Relaxed structures: Pa-3 PdAs2(100) on I4/mmm BaO2(001)

2 cells of PdAs2(100) on 5 of BaO2(001), with [01-1] along [120]; the film is strained by −0.3% and −0.3% in the plane and +0.4% along its normal. The learned potential PET-MAD placed the film on the substrate, for up to three pairs of terminations. DFT then relaxed up to 6 Å on each side of the interface, with the rest of the substrate held and the rest of the film rigid, and the same atoms of each slab alone.

The interface (32 As, 30 Ba, 60 O and 16 Pd atoms), relaxed in r2SCAN+rVV10:
138
Lattice="3.7904 7.5807 0 -7.5807 3.7904 0 0 0 44.8" pbc="T T F"
O -3.794 3.781 6.778
O -0.004 3.781 6.778
O -3.794 7.572 6.778
O -0.004 7.572 6.778
O 3.787 7.572 6.778
Ba -1.901 1.881 7.537
Ba -5.691 5.672 7.537
Ba -1.901 5.672 7.537
Ba 1.89 5.672 7.537
Ba -1.901 9.462 7.537
O -3.797 3.783 8.272
O -0.006 3.783 8.272
O -3.797 7.573 8.272
O -0.006 7.573 8.272
O 3.784 7.573 8.272
O -1.898 1.896 10.175
O -5.688 5.687 10.175
O -1.898 5.687 10.175
O 1.892 5.687 10.175
O -1.898 9.477 10.175
Ba -3.794 3.784 10.917
Ba -0.003 3.784 10.917
Ba -3.794 7.574 10.917
Ba -0.003 7.574 10.917
Ba 3.787 7.574 10.917
O -1.895 1.895 11.654
O -5.686 5.686 11.654
O -1.895 5.686 11.654
O 1.895 5.686 11.654
O -1.895 9.476 11.654
O 0 0 13.57
O -3.79 3.79 13.57
O 0 3.79 13.57
O -3.79 7.581 13.57
O 0 7.581 13.57
Ba -1.895 1.895 14.315
Ba -5.686 5.686 14.315
Ba -1.895 5.686 14.315
Ba 1.895 5.686 14.315
Ba -1.895 9.476 14.315
O 0 0 15.06
O -3.79 3.79 15.06
O 0 3.79 15.06
O -3.79 7.581 15.06
O 0 7.581 15.06
O -1.895 1.895 16.977
O -5.686 5.686 16.977
O -1.895 5.686 16.977
O 1.895 5.686 16.977
O -1.895 9.476 16.977
Ba 0 0 17.722
Ba -3.79 3.79 17.722
Ba 0 3.79 17.722
Ba -3.79 7.581 17.722
Ba 0 7.581 17.722
O -1.895 1.895 18.467
O -5.686 5.686 18.467
O -1.895 5.686 18.467
O 1.895 5.686 18.467
O -1.895 9.476 18.467
O 0 0 20.383
O -3.79 3.79 20.383
O 0 3.79 20.383
O -3.79 7.581 20.383
O 0 7.581 20.383
Ba -1.897 1.901 21.125
Ba -5.681 5.687 21.127
Ba -1.896 5.684 21.121
Ba 1.897 5.686 21.123
Ba -1.897 9.476 21.128
O 0.001 0.01 21.862
O -3.8 3.791 21.864
O 0.006 3.787 21.862
O -3.786 7.579 21.864
O 0.001 7.584 21.863
O -1.918 1.922 23.784
O -5.676 5.7 23.801
O -1.871 5.661 23.757
O 1.932 5.692 23.765
O -1.91 9.472 23.795
Ba -0.007 0.022 24.513
Ba -3.801 3.791 24.546
Ba 0.011 3.792 24.517
Ba -3.791 7.593 24.54
Ba 0.009 7.588 24.518
O -1.904 5.717 25.231
O 1.88 5.7 25.246
O -1.888 1.917 25.269
O -5.699 5.696 25.287
O -1.887 9.453 25.281
As -0.126 5.4 27.725
As -3.428 5.813 27.734
As -5.798 3.515 27.758
As 2.269 7.683 27.755
Pd 0.287 1.542 28.431
Pd -3.494 3.462 28.428
Pd 2.176 5.343 28.449
Pd -1.603 7.226 28.43
As -1.117 3.51 28.876
As -5.356 6.719 28.887
As 0.336 8.63 28.865
As -3.008 9.187 28.874
As -0.502 0.53 30.564
As -4.755 3.798 30.566
As 0.944 5.683 30.57
As -2.399 6.222 30.57
Pd -0.972 4.266 31.274
Pd -4.78 6.211 31.28
Pd 0.906 8.105 31.268
Pd -2.865 9.952 31.275
As 0.402 2.308 31.938
As -2.96 2.916 31.934
As -1.491 7.997 31.94
As -4.848 8.601 31.943
As -6.229 3.283 33.578
As -0.544 5.178 33.578
As -3.889 5.739 33.575
As 1.796 7.634 33.575
Pd -0.045 1.434 34.268
Pd -3.839 3.35 34.266
Pd 1.846 5.245 34.266
Pd -1.94 7.119 34.268
As -1.434 3.399 34.945
As -5.67 6.628 34.943
As 0.015 8.523 34.943
As -3.329 9.084 34.945
As -0.415 0.605 36.695
As -4.634 3.792 36.694
As 1.052 5.687 36.694
As -2.31 6.29 36.695
Pd -0.922 4.267 37.181
Pd -4.743 6.243 37.178
Pd 0.942 8.138 37.178
Pd -2.817 9.952 37.181
As 0.524 2.445 37.944
As -2.778 2.882 37.941
As -1.371 8.13 37.944
As -4.673 8.568 37.941

The strained slab of Pa-3 PdAs2(100) alone (32 As and 16 Pd atoms), relaxed in r2SCAN+rVV10:
48
Lattice="3.7904 7.5807 0 -7.5807 3.7904 0 0 0 24" pbc="T T F"
As -5.772 3.528 6.921
As -0.086 5.423 6.921
As -3.384 5.841 6.921
As 2.302 7.736 6.921
Pd 0.329 1.556 7.679
Pd -3.477 3.498 7.679
Pd 2.209 5.393 7.679
Pd -1.566 7.241 7.679
As -1.07 3.55 8.111
As -5.295 6.749 8.11
As 0.39 8.644 8.11
As -2.965 9.235 8.111
As -0.414 0.584 9.805
As -4.654 3.829 9.805
As 1.032 5.724 9.805
As -2.309 6.27 9.805
Pd -0.885 4.312 10.505
Pd -4.69 6.249 10.503
Pd 0.996 8.145 10.503
Pd -2.78 9.997 10.505
As 0.497 2.359 11.172
As -2.86 2.955 11.172
As -1.398 8.045 11.172
As -4.755 8.64 11.171
As -6.112 3.334 12.812
As -0.426 5.229 12.812
As -3.772 5.79 12.809
As 1.914 7.685 12.809
Pd 0.073 1.485 13.502
Pd -3.721 3.401 13.5
Pd 1.964 5.296 13.5
Pd -1.822 7.17 13.502
As -1.316 3.45 14.18
As -5.553 6.679 14.177
As 0.133 8.574 14.177
As -3.211 9.135 14.18
As -0.297 0.656 15.929
As -4.516 3.843 15.929
As 1.169 5.738 15.929
As -2.192 6.341 15.929
Pd -0.805 4.318 16.415
Pd -4.626 6.294 16.412
Pd 1.06 8.189 16.412
Pd -2.7 10.003 16.415
As 0.641 2.496 17.178
As -2.66 2.933 17.175
As -1.254 8.181 17.178
As -4.556 8.619 17.175
